Relaxed surfaces of V9Fe3Ga4 (Pm)

Miller indices refer to the conventional cell with roughly a = 4.7 Å, b = 4.7 Å, c = 9.5 Å, beta = 90.0°. A slab's termination, or an adsorbate's site, needn't be the most stable one. Unless it was free, the lattice is the bulk crystal's, which may come from another functional.

A (001) slab (12 Fe, 16 Ga and 36 V atoms, net moment 11.5 μB), relaxed in r2SCAN with the first 34 atoms held:
64
Lattice="6.6333 0 0 0.0582 6.6331 0 0 0 33.4305" pbc="T T F"
Fe 4.153 0.829 11.979
Fe 0.866 4.146 11.979
V 0.012 0.012 13.181
V 1.659 1.644 13.165
Ga 5.822 2.484 13.164
V 3.358 3.328 13.181
V 5.004 4.961 13.165
Ga 2.535 5.8 13.164
V 4.153 0.829 14.347
V 0.865 4.145 14.347
V 1.65 0.001 15.539
V 0.015 1.65 15.539
Ga 2.495 2.474 15.544
V 4.996 3.317 15.539
V 3.361 4.966 15.539
Ga 5.841 5.79 15.544
Fe 4.143 0.819 16.715
Fe 0.855 4.136 16.715
Fe 1.649 1.635 17.897
Ga 5.818 2.48 17.884
V 3.308 3.279 17.909
Fe 4.995 4.951 17.897
Ga 2.531 5.796 17.884
V 6.654 6.596 17.909
V 4.14 0.816 19.062
V 0.852 4.132 19.062
V 6.618 1.605 20.233
V 4.951 3.287 20.233
V 3.33 4.922 20.233
V 1.663 6.603 20.233
Ga 2.474 2.452 20.254
Ga 5.819 5.768 20.254
Fe 4.125 0.801 21.414
Fe 0.837 4.117 21.414
Fe 4.153 0.829 7.379
Ga 5.893 2.554 8.226
Ga 2.52 5.786 8.29
V 6.565 0.023 8.487
V 3.368 3.248 8.487
Fe 1.712 1.611 8.631
Fe 4.972 5.015 8.631
V 0.869 4.149 9.457
V 4.142 0.818 9.598
V 1.67 0.003 10.791
V 6.639 1.654 10.763
Ga 2.509 2.51 10.85
V 5 3.308 10.763
V 3.363 4.987 10.791
Ga 5.877 5.803 10.85
V 1.63 1.62 22.63
Ga 5.783 2.445 22.551
V 3.323 3.296 22.64
V 4.98 4.933 22.63
Ga 2.515 5.781 22.552
V 6.671 6.61 22.64
V 0.835 4.115 23.828
V 4.122 0.799 23.938
V 6.582 1.69 24.883
V 5.035 3.25 24.883
V 3.27 4.98 24.885
V 1.721 6.543 24.885
Ga 2.495 2.436 25.135
Ga 5.803 5.79 25.135
Fe 0.83 4.111 26.1

A (001) slab (6 Fe, 8 Ga and 18 V atoms, net moment 4.7 μB), relaxed in r2SCAN with the first 16 atoms held:
32
Lattice="4.6698 0 0 0 4.711 0 0 0 32.2617" pbc="T T F"
V 0 0.017 12.012
Ga 2.335 1.172 11.995
V 0 2.336 11.996
V 2.335 3.533 13.179
V 1.161 1.172 14.371
V 3.509 1.172 14.371
Ga 0 3.514 14.375
Fe 2.335 3.519 15.547
Ga 2.335 1.167 16.715
Fe 0 2.322 16.728
V 0 4.658 16.74
V 2.335 3.514 17.893
V 1.151 1.119 19.064
V 3.519 1.119 19.064
Ga 0 3.483 19.085
Fe 2.335 3.493 20.245
Ga 2.335 1.214 7.135
V 0 4.676 7.365
Fe 0 2.341 7.499
V 2.335 3.546 8.29
V 1.17 1.157 9.613
V 3.5 1.157 9.613
Ga 0 3.535 9.687
Fe 2.335 3.526 10.79
Ga 2.335 1.136 21.396
V 0 2.302 21.482
V 0 4.68 21.481
V 2.335 3.492 22.688
V 1.211 1.135 23.725
V 3.459 1.135 23.725
Ga 0 3.49 24
Fe 2.335 3.487 24.945

A (010) slab (18 Fe, 24 Ga and 54 V atoms, net moment 1.6 μB), relaxed in r2SCAN with the first 36 atoms held:
96
Lattice="9.422 0 0 4.6704 9.4352 0 0 0 28.5792" pbc="T T F"
V 3.551 2.383 11.95
V 8.262 2.383 11.95
V 8.209 7.077 11.96
V 12.92 7.077 11.96
Ga 3.538 0.017 13.134
Ga 8.249 0.017 13.134
Fe 1.177 1.202 13.134
Fe 5.888 1.202 13.134
V 5.867 3.554 13.134
V 10.578 3.554 13.134
Ga 3.504 4.732 13.134
Ga 8.215 4.732 13.134
Fe 5.862 5.901 13.134
Fe 10.573 5.901 13.134
V 5.849 8.269 13.134
V 10.56 8.269 13.134
V 3.551 2.383 14.317
V 8.262 2.383 14.317
V 8.209 7.077 14.308
V 12.92 7.077 14.308
V 2.375 0.016 15.469
V 4.694 0 15.469
V 7.086 0.016 15.469
V 9.405 0 15.469
Ga 1.188 2.362 15.469
Ga 5.899 2.362 15.469
Fe 2.348 4.719 15.469
V 4.723 4.707 15.469
Fe 7.059 4.719 15.469
V 9.434 4.707 15.469
Ga 5.868 7.072 15.469
Ga 10.579 7.072 15.469
V 3.551 2.383 16.62
V 8.262 2.383 16.62
V 8.209 7.077 16.629
V 12.92 7.077 16.629
V 3.194 2.306 7.243
V 8.255 6.983 7.271
Ga 8.281 0.047 8.258
Ga 3.504 4.848 8.312
Ga 8.258 9.422 8.343
V 5.82 3.513 8.443
Ga 8.217 4.639 8.396
V 10.635 3.57 8.523
V 5.84 8.249 8.468
V 10.602 8.207 8.456
Fe 5.943 1.136 8.641
Fe 1.23 1.164 8.611
Fe 5.966 5.838 8.662
Fe 10.546 5.835 8.658
V 8.26 2.314 9.495
V 12.935 7.154 9.499
V 3.554 2.38 9.55
V 8.233 7.04 9.551
V 7.117 0.013 10.739
V 2.394 0.034 10.771
V 4.687 0.009 10.794
Ga 1.175 2.376 10.833
Ga 5.911 2.391 10.833
Fe 2.369 4.727 10.791
V 4.69 4.74 10.778
Fe 7.075 4.75 10.824
V 9.404 4.733 10.81
Ga 5.865 7.101 10.825
Ga 10.601 7.09 10.831
V 14.05 9.423 10.76
Ga 3.538 0.033 17.786
Ga 8.266 0.025 17.78
Fe 1.191 1.225 17.812
Fe 5.892 1.218 17.812
V 5.884 3.511 17.844
Ga 3.529 4.734 17.759
Ga 8.238 4.755 17.758
Fe 5.868 5.914 17.825
Fe 10.59 5.923 17.806
V 5.876 8.212 17.844
V 10.541 8.244 17.836
V 10.599 3.521 17.851
V 3.559 2.412 19.099
V 8.268 2.398 19.061
V 8.194 7.088 19.129
V 12.918 7.095 19.07
Fe 6.98 4.676 19.931
Fe 11.693 4.844 19.922
V 0.01 0.008 20.066
V 2.389 0.034 20.105
V 7.095 0.023 20.084
V 9.344 4.715 20.122
V 4.639 4.751 20.125
V 9.357 9.41 20.052
Ga 5.857 2.349 20.267
Ga 1.254 2.394 20.286
Ga 5.936 7.051 20.332
Ga 10.538 7.08 20.276
V 8.246 2.14 21.36
V 12.925 7.267 21.37

A (10-1) slab (9 Fe, 12 Ga and 27 V atoms, net moment 4.4 μB), relaxed in r2SCAN with the first 18 atoms held:
48
Lattice="4.6698 0 0 0 10.5279 0 0 0 26.6932" pbc="T T F"
V 2.335 7.915 10.969
Ga 2.335 3.705 11.502
Fe 2.335 10.037 12.021
Ga 0 0.554 12.526
Fe 0 3.181 12.532
V 1.161 5.804 12.547
V 3.509 5.804 12.547
V 0 8.43 12.558
V 2.335 1.609 13.084
Ga 2.335 7.933 13.601
Fe 2.335 3.709 14.129
V 0 2.134 14.62
Ga 0 4.761 14.643
V 0 7.416 14.643
V 1.151 10.06 14.639
V 3.519 10.06 14.639
V 2.335 5.825 15.191
Ga 2.335 1.615 15.724
Ga 2.335 5.871 7.365
Fe 2.335 1.489 7.974
Ga 0 2.75 8.093
V 0 0.139 8.244
Fe 0 5.431 8.289
V 1.076 7.868 8.423
V 3.594 7.868 8.423
V 2.335 3.653 8.843
Ga 2.335 9.978 9.37
Fe 2.335 5.791 9.94
V 0 4.215 10.318
V 1.151 1.633 10.394
V 3.519 1.633 10.394
V 0 9.491 10.387
Ga 0 6.823 10.493
Fe 2.335 7.98 16.234
Ga 0 9.031 16.696
V 1.161 3.725 16.802
V 3.509 3.725 16.802
V 0 6.36 16.769
Fe 0 1.097 16.858
V 2.335 10.034 17.449
Ga 2.335 5.921 17.798
Fe 2.335 1.709 18.29
V 1.018 7.96 18.787
V 3.652 7.96 18.787
V 0 5.233 18.886
V 0 10.454 18.887
Ga 0 2.598 19.013
V 2.335 3.84 19.29

A (12-2) slab (18 Fe, 24 Ga and 54 V atoms, net moment 9.2 μB), relaxed in r2SCAN with the first 32 atoms held:
96
Lattice="10.5158 0 0 -2.1102 10.3141 0 0 0 25.1126" pbc="T T F"
V 2.085 2.618 11.108
Fe 8.363 3.915 11.127
V 6.243 7.776 11.132
Fe 2.055 9.09 11.132
Ga 6.25 2.422 11.613
V 0.472 4.986 11.611
Ga 3.11 4.987 11.598
V 5.724 4.991 11.6
Ga -0.05 7.584 11.608
V -0.564 10.18 11.589
V 4.708 10.168 11.615
Ga 7.322 10.153 11.597
V 4.146 0.924 12.091
Fe -0.043 2.203 12.077
V 8.351 6.078 12.089
V 4.166 7.375 12.08
V 8.38 1.773 13.021
Fe 4.142 3.069 13.041
V 2.022 6.931 13.046
Fe 8.35 8.245 13.046
Ga 2.029 1.577 13.527
V 1.503 4.146 13.514
V 6.766 4.141 13.525
Ga 9.405 4.142 13.512
Ga 6.245 6.739 13.522
V 0.487 9.323 13.529
Ga 3.101 9.308 13.511
V 5.731 9.335 13.502
V 10.441 0.079 14.005
Fe 6.252 1.358 13.991
V 4.13 5.233 14.003
V -0.055 6.53 13.994
Ga 7.235 2.079 7.413
V 0.319 4.388 7.436
V 4.863 9.824 7.533
Fe 1.879 0.195 7.585
V 4.558 1.547 7.64
Fe 6.186 5.241 7.553
Ga 0.956 6.882 7.599
Ga 8.059 9.312 7.646
V 9.816 1.663 7.704
Ga 3.925 4.139 7.693
V 8.737 6.655 7.696
V 3.592 6.826 7.667
V 6.21 7.581 8.218
V 2.198 9.16 8.206
V 2.002 2.472 8.261
Fe 8.524 4.073 8.308
V 6.257 3.552 9.228
V -0.025 8.659 9.195
Fe 2 4.703 9.281
Fe 6.256 9.84 9.37
V 0.435 0.672 9.604
V 5.785 0.783 9.575
V 4.627 5.844 9.647
V -0.554 5.906 9.6
Ga 3.168 0.661 9.731
Ga -0.068 3.245 9.742
Ga 4.161 8.445 9.705
Ga 7.339 5.842 9.763
V 8.327 1.747 10.039
Fe 4.158 3.037 10.145
V 2.073 6.911 10.083
V 8.379 8.203 10.104
Fe 4.134 7.387 14.941
Fe -0.087 2.234 14.964
V 8.338 6.082 14.991
V 4.133 0.896 15.088
Ga 8.347 0.771 15.36
Ga 5.176 3.288 15.391
Ga 2.039 5.9 15.424
Ga -1.126 8.478 15.437
V 2.54 3.25 15.527
V 7.847 3.317 15.469
V 6.781 8.431 15.536
V 1.581 8.513 15.511
Fe 1.892 0.513 15.756
V -0.039 4.355 15.946
V 4.215 9.525 15.858
V 6.303 5.639 15.992
Fe 6.351 1.549 16.738
Fe -0.022 6.706 16.848
V 10.216 0.034 16.945
V 4.047 5.149 16.878
Ga 1.067 2.194 17.44
V 3.731 2.255 17.375
V 8.938 2.316 17.372
Ga 5.135 7.513 17.398
V 7.916 7.496 17.406
Ga 8.56 4.996 17.461
V 2.485 7.459 17.5
V 0.237 9.474 17.55
Fe 5.703 10.009 17.645
V 1.893 4.675 17.714
V 6.33 3.59 17.76
Ga 2.676 10.185 17.771

A (011) slab (9 Fe, 12 Ga and 27 V atoms, net moment 6.6 μB), relaxed in r2SCAN with the first 18 atoms held:
48
Lattice="4.711 0 0 -0.0406 10.5276 0 0 0 26.5836" pbc="T T F"
V 3.514 6.306 10.933
Ga 3.514 2.118 11.465
Fe 3.493 8.415 11.977
V 1.172 1.599 12.504
Fe 2.322 4.227 12.509
V 4.658 4.238 12.514
V 1.119 6.831 12.513
Ga 1.132 9.477 12.502
V 3.533 0.01 13.027
Ga 3.483 6.339 13.554
Fe 3.519 2.132 14.077
V 1.172 0.557 14.608
Ga 1.167 3.179 14.596
V 1.119 5.81 14.577
V 2.295 8.442 14.595
V -0.024 8.456 14.602
V 3.514 4.235 15.118
Ga 3.514 0.046 15.651
Ga 3.49 4.313 7.343
Fe 3.551 10.404 8.017
Ga 1.19 1.124 8.128
V 1.211 9.028 8.224
V 1.178 3.793 8.275
V 0.11 6.314 8.318
Fe 2.38 6.25 8.528
V 3.544 2.12 8.771
Ga 3.508 8.359 9.37
Fe 3.496 4.191 9.94
V 2.311 0.01 10.377
V 1.183 2.624 10.36
V 1.141 7.896 10.372
V -0.033 10.524 10.364
Ga 1.144 5.218 10.464
Fe 3.489 6.336 16.163
Fe 2.3 2.156 16.704
V 4.695 2.181 16.733
V 1.104 4.784 16.714
Ga 1.12 7.439 16.655
V 1.126 10.079 16.809
V 3.486 8.471 17.403
Ga 3.458 4.259 17.754
Fe 3.486 0.23 18.151
V 2.16 6.292 18.736
V 0.013 6.358 18.688
V 1.076 3.657 18.801
V 1.127 8.867 18.852
Ga 1.136 1.056 18.956
V 3.46 2.213 19.315

A (122) slab (18 Fe, 24 Ga and 54 V atoms, net moment 15.7 μB), relaxed in r2SCAN with the first 32 atoms held:
96
Lattice="10.5158 0 0 2.0374 10.3287 0 0 0 25.0788" pbc="T T F"
V 6.28 0.854 11.118
V 8.367 4.74 11.107
V 2.085 6 11.102
V 4.13 9.901 11.108
Ga 10.502 1.078 11.58
Ga 3.138 3.646 11.579
V 5.767 3.657 11.554
V 11.039 3.669 11.581
Ga 6.25 6.243 11.587
V 6.766 8.814 11.596
Ga 9.405 8.805 11.587
V 12.018 8.809 11.585
V 4.202 1.288 12.052
Fe 8.387 2.588 12.056
Fe 10.473 6.44 12.061
Fe 4.142 7.736 12.066
V 8.388 0.424 13.019
V 2.059 1.705 13.029
V 4.146 5.592 13.018
V 8.38 6.851 13.013
Ga 6.281 1.929 13.491
V 1.546 4.509 13.465
V 6.818 4.52 13.492
Ga 9.433 4.497 13.49
Ga 2.029 7.094 13.498
V 2.545 9.665 13.507
Ga 5.184 9.656 13.498
V 7.797 9.66 13.496
V 10.497 2.139 13.963
Fe 4.166 3.439 13.967
Fe 6.252 7.291 13.972
Fe 10.437 8.587 13.977
V 6.549 9.415 7.35
V 6.239 3.217 7.369
V 10.729 4.35 7.389
V 1.917 8.325 7.424
Ga 10.243 9.702 7.623
Ga 1.087 1.827 7.714
V 3.716 1.791 7.654
V 8.84 1.914 7.687
Ga 4.011 4.597 7.749
Ga 7.301 6.904 7.682
V 4.6 7.148 7.704
V 9.874 7.059 7.737
V 4.276 9.841 8.249
Fe 6.304 0.999 8.308
Fe 8.507 4.698 8.311
Fe 2.06 6.169 8.352
V 12.47 10.319 9.131
V 2.04 3.862 9.176
V 6.273 5.123 9.18
V 8.334 8.997 9.161
V 4.693 2.814 9.614
V 9.993 2.816 9.569
V 5.718 7.892 9.622
V 10.967 7.987 9.625
Ga 4.223 0.207 9.685
Ga 7.376 2.799 9.716
Ga 10.478 5.434 9.724
Ga 3.116 7.989 9.723
V 8.416 0.421 10.123
Fe 2.114 1.725 10.156
Fe 4.183 5.625 10.174
Fe 8.361 6.873 10.164
V 4.159 1.281 14.994
V 8.362 2.562 14.974
V 4.137 7.697 14.963
V 10.486 6.429 15.064
V 1.582 0.217 15.434
Ga 9.413 0.191 15.354
Ga 2.079 2.798 15.38
Ga 5.202 5.329 15.378
Ga 8.34 7.921 15.351
V 6.797 0.244 15.473
V 7.928 5.331 15.467
V 2.592 5.419 15.514
Fe 10.485 4.185 15.736
Fe 2.03 8.232 15.749
Fe 6.254 9.414 15.809
V 6.3 3.004 15.939
V 10.547 1.925 16.878
V 4.032 3.502 16.905
V 6.336 7.209 16.889
V 10.252 8.769 16.866
Ga 5.267 1.13 17.426
V 7.965 1.133 17.413
V 2.641 1.177 17.416
Ga 8.692 3.682 17.426
V 3.777 6.302 17.36
V 9.11 6.354 17.389
Ga 4.306 8.857 17.419
V 1.431 4.225 17.517
Fe 6.503 4.896 17.557
Ga 11.742 6.806 17.604
Fe 7.983 9.063 17.622
Fe 2.029 9.863 17.566

A (101) slab (9 Fe, 12 Ga and 27 V atoms, net moment 3.9 μB), relaxed in r2SCAN with the first 18 atoms held:
48
Lattice="4.6698 0 0 0 10.5641 0 0 0 26.6604" pbc="T T F"
Ga 2.335 4.77 10.965
V 2.335 8.992 11.488
V 0 0.007 12.03
V 1.151 2.65 11.979
V 3.519 2.65 11.979
Fe 0 5.278 12.003
Ga 0 7.915 12.009
Fe 2.335 6.871 12.54
Ga 2.335 0.542 13.055
V 2.335 4.774 13.592
V 0 1.065 14.094
Ga 0 3.695 14.1
V 0 6.317 14.095
V 1.161 8.985 14.123
V 3.509 8.985 14.123
Fe 2.335 2.663 14.631
Ga 2.335 6.888 15.173
V 2.335 0.547 15.695
V 2.335 6.972 7.383
Ga 0 5.701 7.616
V 0.965 0.535 7.836
V 3.705 0.535 7.836
Fe 0 3.053 7.82
V 0 8.338 7.801
Fe 2.335 4.863 8.386
Ga 2.335 9.073 8.85
V 2.335 2.667 9.186
V 0 4.249 9.818
V 1.154 6.865 9.879
V 3.516 6.865 9.879
V 0 9.493 9.903
Ga 0 1.592 9.964
Fe 2.335 0.557 10.437
V 0 2.128 16.235
V 1.16 4.76 16.207
V 3.51 4.76 16.207
Ga 0 10.006 16.17
Fe 0 7.383 16.312
Fe 2.335 8.997 16.714
Ga 2.335 2.599 17.276
V 2.335 6.878 17.836
V 1.059 0.521 18.252
V 3.61 0.521 18.252
V 0 3.292 18.382
V 0 8.591 18.389
Ga 0 5.887 18.506
Fe 2.335 4.655 18.621
Ga 2.335 9.085 19.332

A (11-4) slab (18 Fe, 24 Ga and 54 V atoms, net moment 15.8 μB), relaxed in r2SCAN with the first 32 atoms held:
96
Lattice="6.6333 0 0 0.0876 16.256 0 0 0 25.1666" pbc="T T F"
Fe 5.024 1.316 11.13
V 0.071 5.349 11.136
V 5.063 9.432 11.139
V 0.132 13.515 11.133
Ga 2.559 1.997 11.631
V 4.227 4.026 11.631
Ga 2.561 6.05 11.61
Fe 0.924 8.08 11.632
Ga 2.593 10.115 11.627
V 4.269 12.155 11.627
Ga 2.612 14.189 11.608
Fe 0.972 16.222 11.619
V 0.049 2.662 12.075
V 5.038 6.718 12.112
V 0.128 10.813 12.103
V 5.112 14.873 12.101
Fe 1.736 4.017 13.055
V 3.417 8.049 13.061
V 1.775 12.132 13.064
V 3.477 16.216 13.058
Ga 5.87 0.634 13.533
Fe 4.23 2.667 13.544
Ga 5.906 8.751 13.535
Ga 5.905 4.697 13.556
V 0.939 6.727 13.556
Fe 4.27 10.781 13.557
Ga 5.939 12.816 13.552
V 0.981 14.856 13.552
V 1.737 1.318 14.026
V 3.395 5.363 14
V 1.75 9.419 14.037
V 3.474 13.513 14.028
V 5.034 3.657 7.269
V 0.217 7.956 7.39
V 0.258 16.068 7.366
Fe 4.806 12.113 7.498
Ga 2.575 0.814 7.609
Ga 2.479 12.997 7.645
Ga 2.555 4.695 7.686
V 4.249 6.853 7.723
Ga 2.624 8.951 7.663
V 4.277 14.979 7.722
Fe 0.807 2.829 7.765
Fe 0.819 11.012 7.769
V 5.05 1.254 8.316
V 0.045 5.359 8.298
V 5.123 9.426 8.288
V 6.63 13.429 8.275
V 3.388 2.65 9.245
V 1.737 6.716 9.168
V 3.411 10.88 9.181
Fe 1.74 14.848 9.266
V 0.9 1.317 9.599
Fe 4.211 5.416 9.632
V 0.914 9.488 9.583
Fe 4.231 13.579 9.625
Ga 5.84 3.346 9.73
Ga 5.904 7.401 9.738
Ga 5.935 15.535 9.736
Ga 5.884 11.479 9.768
V 3.429 8.131 10.134
V 3.406 16.229 10.113
V 1.702 4.021 10.152
V 1.79 12.193 10.163
V 0.079 2.645 15.02
Fe 5.103 6.728 14.952
V 0.138 10.751 14.985
V 5.126 14.833 15.008
Ga 2.556 3.369 15.42
Ga 2.635 7.385 15.425
Ga 2.658 11.448 15.447
Ga 2.61 15.545 15.431
V 4.338 9.377 15.538
V 4.232 1.291 15.565
Fe 0.874 5.39 15.575
Fe 0.974 13.435 15.552
V 0.137 8.042 15.888
V 5.06 4.062 15.956
V 0.161 16.179 15.966
V 5.096 12.058 16.093
Fe 1.918 9.45 16.831
V 1.806 1.37 16.886
V 3.366 5.392 16.883
V 3.411 13.603 16.867
Fe 4.262 16.05 17.38
Ga 5.941 1.842 17.49
V 0.926 3.954 17.451
Ga 5.824 6.107 17.482
Fe 4.153 7.99 17.452
Ga 6.106 9.908 17.464
V 1.018 12.098 17.477
Ga 5.924 14.083 17.478
V 3.532 2.861 17.796
V 3.624 10.692 17.835
V 1.658 15.036 17.838
V 1.776 7.168 17.874
